Relaxed structures from a DFT study of these cases:
- aniline adsorbed on bare tetragonal W2N(001), of the β-Mo2N type
- the reaction aniline → C6H6N* + H* (by C-H scission, on the surface's metal atoms) on bare tetragonal W2N(001), of the β-Mo2N type
- the reaction aniline → NHPh* + H* (by N-H scission, on the surface's metal atoms) on bare tetragonal W2N(001), of the β-Mo2N type

They can include metastable forms and reference structures, such as a clean host or a free molecule. Learned potentials proposed many of the starting structures, and made any amorphous part.

A slab (C6H7N33W64), relaxed in r2SCAN+rVV10 with the first 48 atoms held:
110
Lattice="12.1025 0 0 0 12.1025 0 0 0 27.5" pbc="T T F"
W 3.026 0 6
W 9.077 0 6
W 0 3.026 6
W 6.051 3.026 6
W 3.026 6.051 6
W 9.077 6.051 6
W 0 9.077 6
W 6.051 9.077 6
N 4.538 1.513 6.143
N 10.59 1.513 6.143
N 1.513 4.538 6.143
N 7.564 4.538 6.143
N 4.538 7.564 6.143
N 10.59 7.564 6.143
N 1.513 10.59 6.143
N 7.564 10.59 6.143
W 0 0 6.286
W 6.051 0 6.286
W 3.026 3.026 6.286
W 9.077 3.026 6.286
W 0 6.051 6.286
W 6.051 6.051 6.286
W 3.026 9.077 6.286
W 9.077 9.077 6.286
W 1.513 1.513 7.96
W 7.564 1.513 7.96
W 4.538 4.538 7.96
W 10.59 4.538 7.96
W 1.513 7.564 7.96
W 7.564 7.564 7.96
W 4.538 10.59 7.96
W 10.59 10.59 7.96
N 3.026 0 8.103
N 9.077 0 8.103
N 0 3.026 8.103
N 6.051 3.026 8.103
N 3.026 6.051 8.103
N 9.077 6.051 8.103
N 0 9.077 8.103
N 6.051 9.077 8.103
W 4.538 1.513 8.246
W 10.59 1.513 8.246
W 1.513 4.538 8.246
W 7.564 4.538 8.246
W 4.538 7.564 8.246
W 10.59 7.564 8.246
W 1.513 10.59 8.246
W 7.564 10.59 8.246
W 6.059 12.09 9.87
N 1.512 1.509 10.067
N 7.535 1.498 10.143
W 3.021 3.04 10.137
W 9.078 3.033 10.06
N 4.538 4.535 10.075
N 10.581 4.531 10.061
W 6.053 6.044 10.143
W 12.091 6.044 10.134
N 1.515 7.564 10.089
N 7.565 7.567 10.073
W 9.085 9.076 10.138
N 4.551 10.602 10.071
N 10.585 10.589 10.072
W 12.096 12.093 10.136
W 3.043 9.088 10.168
W 0.018 3.038 10.325
W 9.078 6.049 10.341
W 3.034 6.058 10.344
W 6.019 9.04 10.334
W 12.101 9.071 10.343
W 2.997 12.076 10.337
W 6.106 3.047 10.354
W 9.052 12.097 10.36
W 10.624 1.537 11.934
N 6.014 12.077 11.883
W 4.551 1.451 11.96
W 1.518 4.539 11.982
W 7.578 4.557 11.987
W 4.546 7.528 11.982
W 10.592 7.566 11.988
W 1.471 10.6 11.972
W 7.492 10.613 11.988
W 1.508 1.543 12.064
W 4.537 4.533 12.076
W 10.66 4.578 12.075
W 7.587 7.541 12.074
W 1.514 7.572 12.091
W 4.457 10.485 12.138
W 10.58 10.581 12.078
N 9.121 3.088 12.212
N 0.003 0.009 12.347
W 7.632 1.532 12.257
N 3.01 3.042 12.346
N 9.087 9.057 12.348
N 0.027 6.076 12.365
N 6.049 6.052 12.364
N 2.973 9.028 12.418
C 4.733 0.934 14.104
C 7.044 11.111 14.133
C 7.189 0.478 14.222
C 6.114 1.392 14.237
C 5.632 10.66 14.249
C 4.537 11.561 14.222
H 9.242 0.451 14.327
N 8.465 1.106 14.318
H 6.286 2.399 14.602
H 4.014 1.523 14.674
H 5.478 9.681 14.69
H 3.613 11.235 14.69
H 7.726 10.572 14.795
H 8.562 1.834 15.019

A slab (C6H7N33W64), relaxed in r2SCAN+rVV10 with the first 48 atoms held:
110
Lattice="12.1025 0 0 0 12.1025 0 0 0 27.5" pbc="T T F"
W 3.026 0 6
W 9.077 0 6
W 0 3.026 6
W 6.051 3.026 6
W 3.026 6.051 6
W 9.077 6.051 6
W 0 9.077 6
W 6.051 9.077 6
N 4.538 1.513 6.143
N 10.59 1.513 6.143
N 1.513 4.538 6.143
N 7.564 4.538 6.143
N 4.538 7.564 6.143
N 10.59 7.564 6.143
N 1.513 10.59 6.143
N 7.564 10.59 6.143
W 0 0 6.286
W 6.051 0 6.286
W 3.026 3.026 6.286
W 9.077 3.026 6.286
W 0 6.051 6.286
W 6.051 6.051 6.286
W 3.026 9.077 6.286
W 9.077 9.077 6.286
W 1.513 1.513 7.96
W 7.564 1.513 7.96
W 4.538 4.538 7.96
W 10.59 4.538 7.96
W 1.513 7.564 7.96
W 7.564 7.564 7.96
W 4.538 10.59 7.96
W 10.59 10.59 7.96
N 3.026 0 8.103
N 9.077 0 8.103
N 0 3.026 8.103
N 6.051 3.026 8.103
N 3.026 6.051 8.103
N 9.077 6.051 8.103
N 0 9.077 8.103
N 6.051 9.077 8.103
W 4.538 1.513 8.246
W 10.59 1.513 8.246
W 1.513 4.538 8.246
W 7.564 4.538 8.246
W 4.538 7.564 8.246
W 10.59 7.564 8.246
W 1.513 10.59 8.246
W 7.564 10.59 8.246
N 4.523 4.55 10.047
N 1.53 1.524 10.067
N 7.583 1.511 10.062
W 3.025 3.045 10.069
W 9.08 3.028 10.057
N 10.573 4.534 10.067
W 6.035 6.023 10.141
W 12.093 6.052 10.145
N 1.505 7.561 10.08
N 7.561 7.558 10.076
W 3.024 9.071 10.132
W 9.08 9.078 10.136
N 4.546 10.598 10.08
N 10.6 10.596 10.079
W 0.012 12.101 10.14
W 6.079 0.003 10.16
W 0.008 3.03 10.323
W 6.038 3.02 10.284
W 9.12 6.089 10.339
W 6.049 9.075 10.337
W 2.981 12.065 10.336
W 9.066 12.094 10.348
W 3.034 6.06 10.357
W 12.099 9.075 10.354
W 4.523 1.55 11.955
W 10.604 1.536 11.96
W 1.516 4.504 11.961
W 4.544 7.589 11.976
W 10.573 7.569 11.983
W 1.533 10.593 11.983
W 7.573 10.574 11.987
W 1.376 1.439 12.079
W 7.421 1.549 12.097
W 7.58 4.465 12.056
W 10.727 4.616 12.076
W 1.535 7.55 12.083
W 7.585 7.603 12.079
W 4.512 10.559 12.079
W 10.559 10.608 12.083
N 2.965 3.03 12.193
N 9.178 3.009 12.172
W 4.699 4.508 12.173
N 6.078 6.13 12.286
N 6.027 12.04 12.344
N 0.046 6.113 12.403
N 3.012 9.072 12.371
N 9.093 9.079 12.382
N 12.067 12.032 12.394
C 6.832 3.096 13.804
C 5.365 3.198 13.943
N 4.676 1.918 14.092
H 7.298 2.096 14.141
C 7.621 4.244 14.278
H 3.772 2.032 14.54
C 4.75 4.401 14.469
H 5.223 1.242 14.622
H 8.639 4.012 14.579
H 3.744 4.291 14.867
C 6.956 5.294 15.032
C 5.61 5.376 15.116
H 7.583 6.039 15.511
H 5.138 6.195 15.648

A slab (C6H7N33W64), relaxed in r2SCAN+rVV10 with the first 48 atoms held:
110
Lattice="12.1025 0 0 0 12.1025 0 0 0 27.5" pbc="T T F"
W 3.026 0 6
W 9.077 0 6
W 0 3.026 6
W 6.051 3.026 6
W 3.026 6.051 6
W 9.077 6.051 6
W 0 9.077 6
W 6.051 9.077 6
N 4.538 1.513 6.143
N 10.59 1.513 6.143
N 1.513 4.538 6.143
N 7.564 4.538 6.143
N 4.538 7.564 6.143
N 10.59 7.564 6.143
N 1.513 10.59 6.143
N 7.564 10.59 6.143
W 0 0 6.286
W 6.051 0 6.286
W 3.026 3.026 6.286
W 9.077 3.026 6.286
W 0 6.051 6.286
W 6.051 6.051 6.286
W 3.026 9.077 6.286
W 9.077 9.077 6.286
W 1.513 1.513 7.96
W 7.564 1.513 7.96
W 4.538 4.538 7.96
W 10.59 4.538 7.96
W 1.513 7.564 7.96
W 7.564 7.564 7.96
W 4.538 10.59 7.96
W 10.59 10.59 7.96
N 3.026 0 8.103
N 9.077 0 8.103
N 0 3.026 8.103
N 6.051 3.026 8.103
N 3.026 6.051 8.103
N 9.077 6.051 8.103
N 0 9.077 8.103
N 6.051 9.077 8.103
W 4.538 1.513 8.246
W 10.59 1.513 8.246
W 1.513 4.538 8.246
W 7.564 4.538 8.246
W 4.538 7.564 8.246
W 10.59 7.564 8.246
W 1.513 10.59 8.246
W 7.564 10.59 8.246
W -0.001 12.101 9.889
W 6.059 0.005 10.133
N 1.498 1.5 10.076
N 7.569 1.511 10.074
W 9.064 3.031 10.139
N 4.532 4.533 10.083
N 10.592 4.537 10.073
W 0.003 6.052 10.14
W 6.05 6.051 10.123
N 1.513 7.568 10.075
N 7.572 7.572 10.084
W 3.033 9.069 10.137
N 4.544 10.593 10.069
N 10.605 10.608 10.065
W 3.007 3.01 10.172
W 9.096 9.092 10.167
W 3.06 0.031 10.328
W 6.048 3.026 10.343
W 9.071 6.049 10.339
W 3.028 6.052 10.344
W 6.051 9.072 10.344
W 0.018 3.044 10.351
W 12.088 9.078 10.355
W 9.071 12.076 10.353
N 12.076 12.099 11.913
W 4.578 1.503 11.984
W 10.642 1.479 11.982
W 1.504 4.582 11.979
W 7.548 4.55 11.987
W 10.596 7.528 11.976
W 4.548 7.555 11.987
W 7.53 10.595 11.982
W 1.465 10.66 11.991
W 7.57 1.537 12.078
W 1.602 1.559 12.14
W 4.53 4.527 12.087
W 10.559 4.541 12.074
W 1.538 7.561 12.078
W 7.573 7.565 12.088
W 10.526 10.498 12.14
W 4.521 10.555 12.07
N 6.045 6.051 12.342
N 6.047 12.095 12.348
N 9.059 3.048 12.355
N 3.055 3.061 12.413
N 12.097 6.052 12.363
N 9.037 9.034 12.423
N 3.027 9.06 12.358
C 0.851 10.964 14.107
C 1.379 0.232 14.227
C 11.15 1.218 14.17
C 0.54 1.381 14.203
C 11.452 10.822 14.267
C 10.668 11.989 14.505
H 2.378 0.337 14.638
H 10.624 2 14.719
H 0.907 2.265 14.719
H 1.404 10.247 14.717
H 11.138 9.948 14.838
H 8.809 0.535 14.991
H 9.033 10.979 15.169
N 9.47 11.89 15.158

A slab (C6H7N33W64), relaxed in r2SCAN+rVV10 with the first 48 atoms held:
110
Lattice="12.1025 0 0 0 12.1025 0 0 0 27.5" pbc="T T F"
W 3.026 0 6
W 9.077 0 6
W 0 3.026 6
W 6.051 3.026 6
W 3.026 6.051 6
W 9.077 6.051 6
W 0 9.077 6
W 6.051 9.077 6
N 4.538 1.513 6.143
N 10.59 1.513 6.143
N 1.513 4.538 6.143
N 7.564 4.538 6.143
N 4.538 7.564 6.143
N 10.59 7.564 6.143
N 1.513 10.59 6.143
N 7.564 10.59 6.143
W 0 0 6.286
W 6.051 0 6.286
W 3.026 3.026 6.286
W 9.077 3.026 6.286
W 0 6.051 6.286
W 6.051 6.051 6.286
W 3.026 9.077 6.286
W 9.077 9.077 6.286
W 1.513 1.513 7.96
W 7.564 1.513 7.96
W 4.538 4.538 7.96
W 10.59 4.538 7.96
W 1.513 7.564 7.96
W 7.564 7.564 7.96
W 4.538 10.59 7.96
W 10.59 10.59 7.96
N 3.026 0 8.103
N 9.077 0 8.103
N 0 3.026 8.103
N 6.051 3.026 8.103
N 3.026 6.051 8.103
N 9.077 6.051 8.103
N 0 9.077 8.103
N 6.051 9.077 8.103
W 4.538 1.513 8.246
W 10.59 1.513 8.246
W 1.513 4.538 8.246
W 7.564 4.538 8.246
W 4.538 7.564 8.246
W 10.59 7.564 8.246
W 1.513 10.59 8.246
W 7.564 10.59 8.246
N 4.545 4.541 10.05
N 1.512 7.564 10.033
W 12.096 0.002 10.136
N 1.517 1.526 10.073
N 7.568 1.51 10.083
W 3.04 3.04 10.122
W 9.086 3.017 10.142
N 10.604 4.54 10.069
W 6.036 6.047 10.086
W 0.014 6.057 10.092
N 7.55 7.562 10.066
W 3.013 9.061 10.119
W 9.067 9.083 10.141
N 4.536 10.578 10.073
N 10.583 10.591 10.084
W 6.055 12.096 10.139
W 6.031 3.029 10.348
W 12.064 2.991 10.337
W 9.077 6.051 10.323
W 0.022 9.074 10.343
W 6.077 9.1 10.341
W 3.023 12.099 10.333
W 9.079 0.002 10.352
W 3.018 6.05 10.364
W 4.533 1.493 11.978
W 10.596 1.514 11.982
W 1.522 4.589 12.01
W 7.572 4.558 11.962
W 4.543 7.536 12.007
W 10.585 7.542 11.959
W 1.528 10.604 11.982
W 7.563 10.588 11.979
W 1.485 1.453 12.077
W 7.535 1.536 12.086
W 4.484 4.534 12.137
W 10.498 4.509 12.072
W 1.53 7.554 12.137
W 7.661 7.601 12.071
W 4.562 10.65 12.08
W 10.622 10.563 12.087
N 6.114 6.049 12.202
N 12.048 6.047 12.226
N 3.011 2.938 12.264
N 3.029 9.123 12.259
N 6.079 0.005 12.371
N 9.056 2.992 12.377
N 9.105 9.11 12.378
N 12.077 12.091 12.368
C 1.935 5.238 14.145
C 4.28 7.066 14.236
C 1.789 6.755 14.292
C 3.295 4.762 14.385
C 4.402 5.582 14.365
C 2.946 7.526 14.592
H 3.425 3.726 14.683
H 5.351 5.189 14.714
H 1.209 4.706 14.766
H 0.899 7.063 14.84
H 5.057 7.594 14.79
H 3.591 9.372 15.114
N 2.831 8.715 15.218
H 1.915 9.14 15.25

A slab (C6H7N33W64), relaxed in r2SCAN+rVV10 with the first 48 atoms held:
110
Lattice="12.1025 0 0 0 12.1025 0 0 0 27.5" pbc="T T F"
W 3.026 0 6
W 9.077 0 6
W 0 3.026 6
W 6.051 3.026 6
W 3.026 6.051 6
W 9.077 6.051 6
W 0 9.077 6
W 6.051 9.077 6
N 4.538 1.513 6.143
N 10.59 1.513 6.143
N 1.513 4.538 6.143
N 7.564 4.538 6.143
N 4.538 7.564 6.143
N 10.59 7.564 6.143
N 1.513 10.59 6.143
N 7.564 10.59 6.143
W 0 0 6.286
W 6.051 0 6.286
W 3.026 3.026 6.286
W 9.077 3.026 6.286
W 0 6.051 6.286
W 6.051 6.051 6.286
W 3.026 9.077 6.286
W 9.077 9.077 6.286
W 1.513 1.513 7.96
W 7.564 1.513 7.96
W 4.538 4.538 7.96
W 10.59 4.538 7.96
W 1.513 7.564 7.96
W 7.564 7.564 7.96
W 4.538 10.59 7.96
W 10.59 10.59 7.96
N 3.026 0 8.103
N 9.077 0 8.103
N 0 3.026 8.103
N 6.051 3.026 8.103
N 3.026 6.051 8.103
N 9.077 6.051 8.103
N 0 9.077 8.103
N 6.051 9.077 8.103
W 4.538 1.513 8.246
W 10.59 1.513 8.246
W 1.513 4.538 8.246
W 7.564 4.538 8.246
W 4.538 7.564 8.246
W 10.59 7.564 8.246
W 1.513 10.59 8.246
W 7.564 10.59 8.246
N 4.534 10.586 10.035
W 12.092 0.006 10.141
N 1.506 1.514 10.084
N 7.561 1.502 10.075
W 3.019 3.025 10.134
W 9.082 3.02 10.137
N 10.595 4.537 10.083
N 4.543 4.551 10.073
W 0.011 6.043 10.142
W 6.067 6.065 10.126
N 1.527 7.564 10.067
N 7.574 7.569 10.052
W 3.037 9.078 10.084
W 9.064 9.076 10.078
N 10.576 10.589 10.066
W 6.036 12.087 10.125
W 3.051 0 10.343
W 9.104 0.025 10.342
W 6.049 3.023 10.333
W 2.99 6.018 10.337
W 9.052 6.05 10.348
W 0.002 9.079 10.322
W 0 3.025 10.352
W 6.045 9.077 10.362
W 4.55 1.531 11.984
W 10.588 1.512 11.98
W 1.521 4.538 11.981
W 7.563 4.516 11.981
W 4.544 7.621 12.01
W 10.596 7.587 11.958
W 1.513 10.564 11.958
W 7.575 10.555 12.006
W 1.544 1.487 12.087
W 7.582 1.567 12.08
W 4.512 4.483 12.077
W 10.559 4.561 12.085
W 1.413 7.532 12.072
W 7.497 7.548 12.137
W 4.572 10.595 12.137
W 10.696 10.627 12.071
N 2.977 9.076 12.213
N 9.136 9.072 12.191
N 6.059 0.052 12.271
N 6.034 5.957 12.272
N 0.032 0.034 12.379
N 3 3.016 12.367
N 9.103 3.026 12.369
N 12.078 6.015 12.376
C 4.952 8.272 14.146
C 7.314 10.077 14.233
C 4.82 9.791 14.292
C 6.306 7.783 14.387
C 7.423 8.591 14.36
C 5.985 10.55 14.593
H 6.426 6.746 14.686
H 8.368 8.19 14.713
H 4.219 7.747 14.764
H 3.934 10.107 14.842
H 8.097 10.597 14.786
H 6.651 0.283 15.126
N 5.883 11.735 15.226
H 4.972 0.068 15.262

A slab (C6H7N33W64, net moment 0.1 μB), relaxed in r2SCAN+rVV10 with the first 48 atoms held:
110
Lattice="12.1025 0 0 0 12.1025 0 0 0 27.5" pbc="T T F"
W 3.026 0 6
W 9.077 0 6
W 0 3.026 6
W 6.051 3.026 6
W 3.026 6.051 6
W 9.077 6.051 6
W 0 9.077 6
W 6.051 9.077 6
N 4.538 1.513 6.143
N 10.59 1.513 6.143
N 1.513 4.538 6.143
N 7.564 4.538 6.143
N 4.538 7.564 6.143
N 10.59 7.564 6.143
N 1.513 10.59 6.143
N 7.564 10.59 6.143
W 0 0 6.286
W 6.051 0 6.286
W 3.026 3.026 6.286
W 9.077 3.026 6.286
W 0 6.051 6.286
W 6.051 6.051 6.286
W 3.026 9.077 6.286
W 9.077 9.077 6.286
W 1.513 1.513 7.96
W 7.564 1.513 7.96
W 4.538 4.538 7.96
W 10.59 4.538 7.96
W 1.513 7.564 7.96
W 7.564 7.564 7.96
W 4.538 10.59 7.96
W 10.59 10.59 7.96
N 3.026 0 8.103
N 9.077 0 8.103
N 0 3.026 8.103
N 6.051 3.026 8.103
N 3.026 6.051 8.103
N 9.077 6.051 8.103
N 0 9.077 8.103
N 6.051 9.077 8.103
W 4.538 1.513 8.246
W 10.59 1.513 8.246
W 1.513 4.538 8.246
W 7.564 4.538 8.246
W 4.538 7.564 8.246
W 10.59 7.564 8.246
W 1.513 10.59 8.246
W 7.564 10.59 8.246
N 4.551 10.575 10.044
W 0.012 0.005 10.053
N 1.493 1.53 10.055
N 7.548 1.498 10.071
W 2.992 3.015 10.145
W 9.065 3.027 10.142
N 4.534 4.537 10.073
N 10.579 4.535 10.074
W 6.051 6.061 10.135
W 12.09 6.058 10.116
N 1.519 7.569 10.068
N 7.571 7.572 10.081
W 3.052 9.097 10.135
W 9.082 9.077 10.144
N 10.609 10.598 10.065
W 6.049 12.075 10.077
W 3.031 0.004 10.289
W 0.001 3.019 10.348
W 6.099 3.062 10.329
W 3.04 6.062 10.333
W 9.078 6.053 10.35
W 12.05 9.032 10.329
W 9.078 12.099 10.325
W 6.041 9.069 10.364
W 4.574 1.489 11.95
W 10.587 1.48 11.955
W 7.544 4.541 11.98
W 1.511 4.552 12.034
W 4.535 7.544 11.975
W 10.604 7.553 11.98
W 1.49 10.642 12.025
W 7.565 10.623 11.964
W 1.678 1.41 12.144
W 7.706 1.584 12.08
W 4.577 4.541 12.066
W 10.598 4.521 12.074
W 1.478 7.546 12.064
W 7.545 7.57 12.084
W 10.466 10.507 12.073
N 12.01 0.004 12.169
W 4.388 10.635 12.17
N 6.123 12.097 12.203
N 3.056 3.038 12.315
N 12.067 6.064 12.33
N 3.002 9.008 12.291
N 9.114 3.091 12.4
N 6.054 6.05 12.376
N 9.031 9.017 12.398
C 2.257 0.023 13.713
H 1.517 4.536 13.769
C 3.704 11.981 13.937
N 4.409 1.151 14.081
C 1.457 11.05 14.271
C 4.303 10.787 14.483
H 0.418 11.269 14.495
H 5.292 1.049 14.572
H 3.822 1.832 14.558
H 5.31 10.874 14.885
C 2.069 9.986 15.045
C 3.412 9.841 15.128
H 1.413 9.281 15.546
H 3.851 9.011 15.67

A slab (C6H7N33W64), relaxed in r2SCAN+rVV10 with the first 48 atoms held:
110
Lattice="12.1025 0 0 0 12.1025 0 0 0 27.5" pbc="T T F"
W 3.026 0 6
W 9.077 0 6
W 0 3.026 6
W 6.051 3.026 6
W 3.026 6.051 6
W 9.077 6.051 6
W 0 9.077 6
W 6.051 9.077 6
N 4.538 1.513 6.143
N 10.59 1.513 6.143
N 1.513 4.538 6.143
N 7.564 4.538 6.143
N 4.538 7.564 6.143
N 10.59 7.564 6.143
N 1.513 10.59 6.143
N 7.564 10.59 6.143
W 0 0 6.286
W 6.051 0 6.286
W 3.026 3.026 6.286
W 9.077 3.026 6.286
W 0 6.051 6.286
W 6.051 6.051 6.286
W 3.026 9.077 6.286
W 9.077 9.077 6.286
W 1.513 1.513 7.96
W 7.564 1.513 7.96
W 4.538 4.538 7.96
W 10.59 4.538 7.96
W 1.513 7.564 7.96
W 7.564 7.564 7.96
W 4.538 10.59 7.96
W 10.59 10.59 7.96
N 3.026 0 8.103
N 9.077 0 8.103
N 0 3.026 8.103
N 6.051 3.026 8.103
N 3.026 6.051 8.103
N 9.077 6.051 8.103
N 0 9.077 8.103
N 6.051 9.077 8.103
W 4.538 1.513 8.246
W 10.59 1.513 8.246
W 1.513 4.538 8.246
W 7.564 4.538 8.246
W 4.538 7.564 8.246
W 10.59 7.564 8.246
W 1.513 10.59 8.246
W 7.564 10.59 8.246
W 0.013 6.058 9.935
W 6.037 0.003 10.134
N 1.512 1.503 10.076
N 7.574 1.536 10.085
W 3.036 3.028 10.14
N 4.538 4.547 10.088
N 10.625 4.559 10.069
N 1.506 7.56 10.068
N 7.552 7.571 10.064
W 9.059 9.095 10.071
N 4.53 10.586 10.086
N 10.584 10.575 10.064
W 0 12.092 10.144
W 9.096 3.054 10.173
W 6.054 6.061 10.172
W 3.003 9.05 10.182
W 9.072 0.004 10.326
W 6.041 3.014 10.349
W 12.09 3.007 10.33
W 9.022 5.982 10.283
W 0.063 9.137 10.346
W 3.028 0.004 10.35
W 3.034 6.087 10.358
W 6.045 9.076 10.352
W 1.479 4.56 11.921
W 10.55 7.518 11.943
W 4.547 1.524 11.974
W 10.603 1.494 11.966
W 7.576 4.575 12.009
N 0.006 6.036 12.001
W 4.561 7.563 12.014
W 1.52 10.614 11.998
W 7.57 10.621 11.967
W 7.524 1.428 12.087
W 1.504 1.558 12.075
W 4.477 4.52 12.091
W 7.665 7.486 12.089
W 1.548 7.637 12.149
W 4.551 10.581 12.088
W 10.641 10.678 12.07
W 10.373 4.476 12.165
N 9.062 9.187 12.198
N 0.048 0.035 12.388
N 8.997 2.876 12.368
N 3.014 3.021 12.372
N 6.026 6.044 12.358
N 3.057 9.113 12.42
N 5.993 12.091 12.383
C 9.319 6.845 13.819
C 9.293 5.364 13.936
C 10.575 7.541 14.133
H 8.41 7.384 14.211
H 8.322 4.933 14.266
C 10.478 4.654 14.42
N 0.911 7.431 14.41
H 10.492 8.552 14.53
C 11.725 6.76 14.56
C 11.672 5.419 14.742
H 0.865 8.376 14.787
H 10.324 3.71 14.932
H 1.626 6.929 14.928
H 0.477 4.864 14.979
